Relaxed structures from a DFT study of interstitial Ti at the Lomer edge dislocation in Si (Fd-3m)

They can include metastable forms and reference structures, such as a clean host or a free molecule. Learned potentials proposed many of the starting structures, and made any amorphous part.

The defect in the dipole's cell (Si560Ti, charge +2, net moment 2 μB), relaxed in r2SCAN:
561
Lattice="19.118 -19.3038 -1.9265 19.1181 19.3038 1.9234 0 0 15.3992" pbc="T T T"
Si 19.206 -17.248 0.001
Si 21.222 -15.864 -0.001
Si 17.407 -15.829 0.002
Si 15.891 -11.682 -0.001
Si 19.628 -11.738 -0.001
Si 23.468 -11.732 -0.002
Si 12.124 -11.558 -0.001
Si 25.449 -10.369 -0.002
Si 10.193 -10.291 -0.001
Si 14.048 -10.294 -0.002
Si 17.781 -10.32 -0.002
Si 21.551 -10.345 -0.002
Si 8.274 -6.473 0
Si 12.113 -6.472 -0.001
Si 15.821 -6.312 -0.001
Si 19.521 -6.197 -0.002
Si 23.379 -6.175 -0.003
Si 27.329 -6.041 -0.002
Si 31.296 -6.041 -0.002
Si 10.193 -5.237 -0.001
Si 6.492 -5.023 -0.001
Si 13.895 -5.023 -0.001
Si 17.572 -4.816 -0.002
Si 21.384 -4.808 -0.002
Si 25.271 -4.75 -0.003
Si 33.354 -4.751 -0.002
Si 29.312 -4.6 -0.002
Ti 29.315 -1.405 0.002
Si 9.003 -1.245 -0.001
Si 11.384 -1.245 -0.001
Si 5.415 -0.766 0
Si 14.971 -0.765 -0.002
Si 1.548 -0.711 0
Si 18.839 -0.712 -0.002
Si 22.702 -0.673 -0.002
Si 35.923 -0.673 -0.002
Si 26.592 -0.548 -0.003
Si 32.034 -0.546 -0.002
Si 18.86 -18.591 1.926
Si 17.586 -14.479 1.928
Si 21.398 -14.494 1.924
Si 19.537 -13.102 1.925
Si 23.399 -13.134 1.923
Si 15.824 -12.996 1.921
Si 10.194 -9.012 1.924
Si 14.047 -9.011 1.923
Si 17.779 -8.985 1.923
Si 21.546 -8.956 1.923
Si 25.444 -8.934 1.922
Si 29.312 -8.928 1.922
Si 8.262 -7.747 1.924
Si 12.124 -7.747 1.924
Si 15.89 -7.624 1.923
Si 19.623 -7.563 1.923
Si 23.464 -7.571 1.924
Si 27.375 -7.486 1.925
Si 10.193 -3.993 1.924
Si 6.585 -3.723 1.925
Si 13.802 -3.723 1.924
Si 17.381 -3.462 1.923
Si 21.201 -3.44 1.923
Si 25.131 -3.352 1.912
Si 33.493 -3.353 1.913
Si 8.505 -2.477 1.924
Si 11.881 -2.478 1.925
Si 4.99 -2.098 1.925
Si 15.396 -2.097 1.923
Si 19.188 -2.052 1.924
Si 23.037 -2.017 1.926
Si 35.586 -2.017 1.926
Si 27.008 -1.88 1.936
Si 31.618 -1.879 1.936
Si 7.941 1.895 1.924
Si 12.446 1.895 1.924
Si 3.942 2.022 1.925
Si 16.446 2.021 1.924
Si 20.301 2.055 1.925
Si 24.086 2.114 1.941
Si 34.539 2.116 1.94
Si 27.624 2.456 1.943
Si 31.001 2.456 1.944
Si 10.193 3.111 1.924
Si 6.047 3.344 1.924
Si 14.34 3.343 1.924
Si 18.284 3.44 1.924
Si 22.1 3.474 1.927
Si 25.704 3.717 1.92
Si 32.92 3.717 1.919
Si 29.312 3.977 1.913
Si 8.257 7.483 1.924
Si 12.131 7.483 1.924
Si 16.038 7.571 1.924
Si 19.878 7.566 1.924
Si 23.614 7.622 1.923
Si 27.382 7.746 1.923
Si 10.194 8.925 1.924
Si 14.056 8.934 1.924
Si 17.954 8.958 1.924
Si 21.724 8.984 1.923
Si 25.457 9.009 1.922
Si 23.684 12.992 1.923
Si 16.127 13.128 1.924
Si 19.984 13.106 1.924
Si 18.121 14.496 1.924
Si 21.933 14.487 1.924
Si 29.312 -3.146 1.957
Si 19.206 -17.248 3.85
Si 21.222 -15.865 3.848
Si 17.4 -15.838 3.85
Si 15.89 -11.683 3.847
Si 19.629 -11.737 3.849
Si 23.469 -11.732 3.848
Si 12.123 -11.56 3.847
Si 25.45 -10.368 3.848
Si 10.194 -10.293 3.848
Si 14.047 -10.296 3.847
Si 17.78 -10.322 3.847
Si 21.552 -10.344 3.849
Si 8.274 -6.473 3.85
Si 12.113 -6.473 3.849
Si 15.821 -6.313 3.849
Si 19.523 -6.197 3.848
Si 23.388 -6.165 3.845
Si 27.336 -6.037 3.847
Si 31.288 -6.038 3.847
Si 10.193 -5.238 3.849
Si 6.492 -5.024 3.849
Si 13.895 -5.024 3.849
Si 17.572 -4.817 3.849
Si 21.386 -4.807 3.849
Si 9.003 -1.245 3.849
Si 11.384 -1.245 3.849
Si 14.971 -0.765 3.849
Si 18.839 -0.71 3.85
Si 7.548 0.545 3.849
Si 12.838 0.545 3.849
Si 16.777 0.669 3.849
Si 20.646 0.712 3.85
Si 10.194 4.572 3.849
Si 6.171 4.741 3.849
Si 14.216 4.741 3.849
Si 18.108 4.809 3.849
Si 25.612 5.019 3.847
Si 33.012 5.02 3.847
Si 29.312 5.227 3.842
Si 8.233 6.036 3.849
Si 12.154 6.036 3.849
Si 16.106 6.169 3.849
Si 23.681 6.308 3.846
Si 27.394 6.468 3.844
Si 31.23 6.469 3.844
Si 17.96 10.347 3.85
Si 21.727 10.319 3.848
Si 25.459 10.292 3.848
Si 14.062 10.369 3.848
Si 19.882 11.741 3.849
Si 23.615 11.68 3.848
Si 22.124 15.842 3.849
Si 18.304 15.864 3.849
Si 20.317 17.252 3.849
Si 25.281 -4.735 3.85
Si 33.343 -4.736 3.851
Si 29.312 -4.59 3.893
Si 5.415 -0.766 3.85
Si 1.548 -0.71 3.851
Si 22.708 -0.668 3.853
Si 35.917 -0.667 3.852
Si 26.645 -0.529 3.865
Si 31.98 -0.528 3.865
Si 3.61 0.669 3.85
Si 24.508 0.771 3.856
Si 34.117 0.772 3.855
Si 28.123 1.236 3.867
Si 30.501 1.236 3.868
Si 21.921 4.824 3.853
Si 19.969 6.201 3.85
Si 16.041 11.732 3.851
Si 12.131 11.817 3.852
Si 18.858 -18.592 5.773
Si 17.585 -14.481 5.773
Si 21.399 -14.494 5.773
Si 19.537 -13.104 5.773
Si 23.399 -13.134 5.773
Si 15.828 -12.993 5.774
Si 10.193 -9.014 5.774
Si 14.045 -9.014 5.773
Si 17.778 -8.987 5.773
Si 21.549 -8.952 5.771
Si 25.446 -8.932 5.772
Si 29.312 -8.925 5.772
Si 8.262 -7.748 5.774
Si 12.124 -7.748 5.774
Si 15.889 -7.626 5.773
Si 19.622 -7.564 5.773
Si 23.467 -7.566 5.772
Si 27.375 -7.483 5.776
Si 10.193 -3.993 5.774
Si 6.585 -3.723 5.774
Si 13.802 -3.723 5.774
Si 17.382 -3.461 5.773
Si 21.205 -3.438 5.774
Si 25.151 -3.34 5.775
Si 33.474 -3.341 5.776
Si 29.313 -3.088 5.785
Si 8.505 -2.477 5.774
Si 11.882 -2.478 5.774
Si 4.99 -2.098 5.775
Si 15.397 -2.098 5.773
Si 19.19 -2.053 5.774
Si 23.045 -2.021 5.775
Si 35.579 -2.021 5.775
Si 27.044 -1.895 5.777
Si 31.58 -1.896 5.778
Si 7.941 1.895 5.774
Si 12.446 1.895 5.774
Si 3.943 2.022 5.775
Si 16.445 2.022 5.774
Si 20.3 2.056 5.774
Si 24.093 2.106 5.778
Si 34.532 2.107 5.777
Si 27.62 2.482 5.782
Si 31.004 2.482 5.782
Si 10.193 3.111 5.774
Si 6.047 3.344 5.774
Si 14.339 3.343 5.774
Si 18.284 3.439 5.774
Si 22.106 3.465 5.775
Si 25.696 3.722 5.774
Si 32.928 3.722 5.774
Si 29.312 3.991 5.773
Si 8.257 7.484 5.774
Si 12.131 7.484 5.774
Si 16.037 7.571 5.774
Si 19.878 7.566 5.775
Si 23.615 7.621 5.771
Si 27.383 7.743 5.771
Si 10.194 8.927 5.775
Si 14.056 8.935 5.775
Si 17.954 8.958 5.775
Si 21.725 8.983 5.772
Si 25.459 9.007 5.771
Si 23.684 12.991 5.773
Si 16.118 13.138 5.772
Si 19.982 13.107 5.774
Si 18.119 14.497 5.775
Si 21.932 14.487 5.774
Si 19.206 -17.248 7.697
Si 21.222 -15.865 7.697
Si 17.4 -15.838 7.696
Si 15.89 -11.682 7.7
Si 19.63 -11.736 7.697
Si 23.469 -11.73 7.697
Si 12.123 -11.56 7.7
Si 25.45 -10.367 7.697
Si 10.193 -10.293 7.699
Si 14.047 -10.296 7.7
Si 17.781 -10.321 7.699
Si 21.553 -10.342 7.697
Si 8.274 -6.473 7.699
Si 12.113 -6.473 7.698
Si 15.821 -6.312 7.698
Si 19.523 -6.197 7.697
Si 23.389 -6.166 7.697
Si 27.346 -6.03 7.697
Si 31.278 -6.03 7.697
Si 10.193 -5.238 7.699
Si 6.492 -5.024 7.699
Si 13.895 -5.024 7.698
Si 17.572 -4.817 7.697
Si 21.387 -4.808 7.697
Si 25.281 -4.741 7.697
Si 33.343 -4.742 7.698
Si 29.312 -4.572 7.697
Si 9.003 -1.245 7.699
Si 11.384 -1.245 7.699
Si 5.415 -0.766 7.699
Si 14.971 -0.765 7.698
Si 1.548 -0.71 7.699
Si 18.84 -0.71 7.698
Si 22.71 -0.665 7.698
Si 35.914 -0.665 7.697
Si 26.652 -0.537 7.697
Si 31.973 -0.536 7.697
Si 7.548 0.545 7.699
Si 12.838 0.545 7.699
Si 3.609 0.669 7.7
Si 16.778 0.669 7.698
Si 20.647 0.712 7.698
Si 24.517 0.768 7.698
Si 34.108 0.769 7.697
Si 28.121 1.24 7.697
Si 30.502 1.24 7.697
Si 10.194 4.573 7.699
Si 6.172 4.742 7.699
Si 14.216 4.741 7.699
Si 18.107 4.81 7.698
Si 21.921 4.822 7.698
Si 25.606 5.026 7.698
Si 33.018 5.026 7.697
Si 29.312 5.239 7.697
Si 8.233 6.037 7.699
Si 12.154 6.037 7.699
Si 16.106 6.17 7.699
Si 19.97 6.2 7.699
Si 23.677 6.311 7.698
Si 27.391 6.471 7.698
Si 31.233 6.472 7.697
Si 21.728 10.318 7.698
Si 25.459 10.29 7.698
Si 14.06 10.372 7.698
Si 17.957 10.35 7.698
Si 16.038 11.737 7.699
Si 19.882 11.74 7.699
Si 23.616 11.679 7.698
Si 12.131 11.821 7.703
Si 22.123 15.842 7.699
Si 18.3 15.867 7.7
Si 20.315 17.251 7.699
Si 18.859 -18.591 9.621
Si 17.586 -14.478 9.618
Si 21.398 -14.494 9.622
Si 19.537 -13.102 9.621
Si 23.399 -13.133 9.622
Si 15.824 -12.996 9.626
Si 10.193 -9.012 9.624
Si 14.047 -9.011 9.623
Si 17.779 -8.985 9.623
Si 21.549 -8.953 9.623
Si 25.446 -8.932 9.623
Si 29.312 -8.925 9.623
Si 8.262 -7.747 9.624
Si 12.124 -7.747 9.624
Si 15.891 -7.624 9.623
Si 19.623 -7.562 9.622
Si 23.467 -7.567 9.622
Si 27.375 -7.483 9.618
Si 10.193 -3.993 9.623
Si 6.585 -3.723 9.624
Si 13.802 -3.723 9.623
Si 17.382 -3.461 9.622
Si 21.205 -3.438 9.621
Si 25.151 -3.34 9.618
Si 33.474 -3.34 9.619
Si 29.312 -3.088 9.61
Si 8.505 -2.477 9.623
Si 11.882 -2.478 9.624
Si 4.99 -2.098 9.624
Si 15.397 -2.098 9.622
Si 19.19 -2.053 9.622
Si 23.044 -2.021 9.619
Si 35.579 -2.02 9.619
Si 27.044 -1.895 9.617
Si 31.58 -1.895 9.617
Si 7.941 1.895 9.624
Si 12.446 1.895 9.623
Si 3.943 2.022 9.624
Si 16.445 2.022 9.623
Si 20.3 2.056 9.621
Si 24.093 2.106 9.617
Si 34.532 2.107 9.616
Si 27.62 2.482 9.613
Si 31.004 2.482 9.613
Si 10.193 3.111 9.624
Si 6.047 3.344 9.624
Si 14.339 3.344 9.623
Si 18.283 3.439 9.623
Si 22.106 3.465 9.621
Si 25.696 3.722 9.621
Si 32.928 3.722 9.62
Si 29.312 3.991 9.621
Si 8.257 7.485 9.624
Si 12.13 7.485 9.624
Si 16.036 7.573 9.623
Si 19.876 7.568 9.622
Si 23.615 7.621 9.624
Si 27.382 7.744 9.624
Si 10.194 8.928 9.624
Si 14.055 8.937 9.624
Si 17.952 8.961 9.623
Si 21.725 8.983 9.624
Si 25.458 9.007 9.624
Si 23.684 12.992 9.622
Si 16.117 13.137 9.624
Si 19.981 13.107 9.623
Si 18.118 14.496 9.623
Si 21.932 14.486 9.623
Si 19.206 -17.248 11.546
Si 21.222 -15.864 11.547
Si 17.407 -15.828 11.544
Si 15.891 -11.682 11.548
Si 19.628 -11.738 11.547
Si 23.468 -11.732 11.547
Si 12.124 -11.557 11.548
Si 25.449 -10.368 11.546
Si 10.193 -10.291 11.549
Si 14.048 -10.294 11.548
Si 17.781 -10.32 11.548
Si 21.551 -10.345 11.546
Si 8.273 -6.472 11.549
Si 12.113 -6.472 11.548
Si 15.822 -6.312 11.548
Si 19.523 -6.196 11.547
Si 23.388 -6.165 11.549
Si 27.336 -6.037 11.548
Si 31.288 -6.037 11.548
Si 10.193 -5.237 11.549
Si 6.491 -5.023 11.549
Si 13.896 -5.023 11.548
Si 17.573 -4.816 11.547
Si 21.387 -4.807 11.546
Si 25.281 -4.735 11.543
Si 33.343 -4.735 11.544
Si 29.312 -4.589 11.503
Si 9.003 -1.245 11.548
Si 11.384 -1.245 11.549
Si 5.415 -0.766 11.549
Si 14.971 -0.765 11.547
Si 1.549 -0.71 11.548
Si 18.839 -0.71 11.546
Si 22.707 -0.668 11.542
Si 35.917 -0.667 11.542
Si 26.645 -0.529 11.529
Si 31.979 -0.528 11.53
Si 7.548 0.546 11.549
Si 12.838 0.546 11.548
Si 3.61 0.669 11.549
Si 16.777 0.669 11.547
Si 20.646 0.712 11.546
Si 24.507 0.771 11.54
Si 34.117 0.772 11.539
Si 28.123 1.236 11.527
Si 30.501 1.236 11.527
Si 10.194 4.573 11.548
Si 6.171 4.742 11.548
Si 14.216 4.741 11.548
Si 18.107 4.81 11.547
Si 21.92 4.824 11.543
Si 25.612 5.02 11.547
Si 33.012 5.02 11.547
Si 8.233 6.037 11.548
Si 12.154 6.037 11.548
Si 16.106 6.17 11.548
Si 19.969 6.202 11.546
Si 17.957 10.35 11.549
Si 21.726 10.319 11.548
Si 25.458 10.293 11.548
Si 14.06 10.372 11.549
Si 16.038 11.737 11.549
Si 19.881 11.741 11.548
Si 23.614 11.68 11.548
Si 12.131 11.821 11.545
Si 22.123 15.842 11.548
Si 18.3 15.867 11.547
Si 20.315 17.251 11.547
Si 29.312 5.227 11.552
Si 23.681 6.308 11.55
Si 27.394 6.469 11.55
Si 31.23 6.468 11.55
Si 29.312 -3.144 13.438
Si 18.862 -18.586 13.473
Si 17.584 -14.48 13.473
Si 21.397 -14.495 13.472
Si 19.536 -13.102 13.472
Si 23.398 -13.134 13.472
Si 15.825 -12.994 13.473
Si 10.193 -9.011 13.473
Si 14.047 -9.01 13.473
Si 17.779 -8.985 13.473
Si 21.546 -8.956 13.471
Si 25.444 -8.935 13.472
Si 29.312 -8.928 13.473
Si 8.262 -7.746 13.474
Si 12.124 -7.746 13.473
Si 15.891 -7.623 13.473
Si 19.623 -7.563 13.472
Si 23.465 -7.571 13.47
Si 27.375 -7.486 13.47
Si 10.193 -3.992 13.473
Si 6.585 -3.723 13.474
Si 13.802 -3.723 13.473
Si 17.381 -3.461 13.472
Si 21.201 -3.44 13.472
Si 25.131 -3.352 13.481
Si 33.494 -3.353 13.482
Si 8.505 -2.477 13.473
Si 11.882 -2.477 13.474
Si 4.99 -2.097 13.474
Si 15.396 -2.097 13.472
Si 19.189 -2.052 13.471
Si 23.037 -2.017 13.469
Si 35.586 -2.016 13.469
Si 27.007 -1.88 13.458
Si 31.617 -1.88 13.459
Si 7.941 1.895 13.473
Si 12.446 1.895 13.473
Si 3.942 2.022 13.474
Si 16.446 2.022 13.472
Si 20.3 2.055 13.47
Si 24.086 2.115 13.455
Si 34.539 2.116 13.454
Si 27.623 2.456 13.451
Si 31.001 2.456 13.451
Si 10.193 3.112 13.473
Si 6.047 3.344 13.473
Si 14.34 3.344 13.473
Si 18.284 3.44 13.472
Si 22.1 3.474 13.47
Si 25.704 3.717 13.476
Si 32.92 3.717 13.475
Si 29.312 3.977 13.481
Si 8.257 7.484 13.474
Si 12.131 7.484 13.474
Si 16.037 7.571 13.474
Si 19.878 7.566 13.472
Si 23.614 7.622 13.473
Si 27.381 7.746 13.472
Si 10.194 8.927 13.473
Si 14.056 8.935 13.473
Si 17.954 8.958 13.473
Si 21.724 8.984 13.473
Si 25.457 9.009 13.473
Si 23.683 12.993 13.473
Si 16.118 13.138 13.476
Si 19.981 13.108 13.473
Si 18.118 14.498 13.472
Si 21.932 14.487 13.473
Si 7.548 0.546 15.399
Si 12.839 0.546 15.398
Si 3.609 0.67 15.399
Si 16.778 0.67 15.398
Si 20.644 0.717 15.397
Si 24.469 0.811 15.398
Si 34.158 0.813 15.396
Si 28.11 1.236 15.397
Si 30.516 1.237 15.397
Si 10.194 4.572 15.398
Si 6.171 4.741 15.398
Si 14.217 4.74 15.398
Si 18.109 4.809 15.398
Si 21.922 4.824 15.398
Si 25.61 5.021 15.397
Si 33.013 5.021 15.397
Si 29.312 5.233 15.397
Si 8.233 6.036 15.398
Si 12.155 6.036 15.398
Si 16.107 6.169 15.398
Si 19.97 6.201 15.398
Si 23.68 6.31 15.397
Si 27.391 6.471 15.397
Si 31.232 6.472 15.397
Si 17.96 10.347 15.398
Si 21.727 10.319 15.398
Si 25.458 10.293 15.397
Si 14.062 10.369 15.399
Si 16.041 11.733 15.397
Si 19.882 11.741 15.398
Si 23.615 11.681 15.397
Si 12.131 11.818 15.396
Si 22.124 15.842 15.398
Si 18.304 15.864 15.398
Si 20.316 17.252 15.397
